Hexagonal LaZrB4 from first principles

This crystal was built from YZrB4 (P6/mmm; itself a constructed crystal) by replacing Y by La.

Method
We optimised the atoms and lattice with plane-wave r2SCAN in VASP, keeping the symmetry. For comparison we relaxed it with PBEsol (VASP) and the machine-learned potential PET-OMAD-S.

Computing times, on virtual CPUs of a shared Intel Xeon server
Method | k-points | One run
r2SCAN (VASP) | 14×14×5 | 2.8 min on 1 CPU
PBEsol (VASP) | 14×14×5 | 64 s on 1 CPU
mBEEF (VASP) | 14×14×5 | 2.5 min on 1 CPU
LAK (VASP) | 14×14×5 | 3.5 min on 1 CPU
HSE06 (VASP) | 14×14×6 | 21 min on 16 CPUs
PET-OMAD-S | n/a | under 1 s on 1 CPU
One run is the wall time to compute the 6-atom cell from scratch, at fixed geometry with those k-points, plus any analysis of its bands, orbitals and charges, which differs between methods. HSE06 (VASP) takes its exact exchange from every second k-point along each axis.

The thermal expansion is from quasi-harmonic theory to first order, for the perfect crystal. Against 74 measured crystals, r2SCAN's mean coefficient was typically 10% off, and one time in ten 30% or more. PBEsol's was no worse, at 9% and 21%. The phonons were computed in supercells, with k-meshes of their own and a smearing of 0.3 eV. The learned potential's expansion is only a rough guide: typically 10% off PBEsol's, and at times a third or more. A metal's electrons add a small part, which the learned potential leaves out. Against 8 measured crystals, r2SCAN and PBEsol were typically about a fifth too low across the c axis, and a tenth off along it. The c axis is each cell's own axis of highest symmetry.

Structure
Hexagonal, P6/mmm (No. 191), with a = 3.222 Å, c = 7.985 Å
B 4h (1/3, 2/3, 0.283)
La 1a (0, 0, 0)
Zr 1b (0, 0, 1/2)

Properties
Method | Formation energy (eV/atom) | Volume per atom (Å³) | Mean linear thermal expansion coefficient at 300 K (10⁻⁶/K) | Thermal expansion coefficient across the c axis at 300 K (10⁻⁶/K)
r2SCAN | −0.694 | 11.96 | 5.68 | 5.21
PBEsol | −0.694 | 11.66 | 5.46 | 5.02
PET-OMAD-S | −0.670 | 11.64 | 7.54 | 12.37

It has no band gap in r2SCAN, and the states at the Fermi level are mainly La d, Zr d and B p. It has none in HSE06 either.

Stability
At 0 K, r2SCAN finds no imaginary vibration at the zone centre.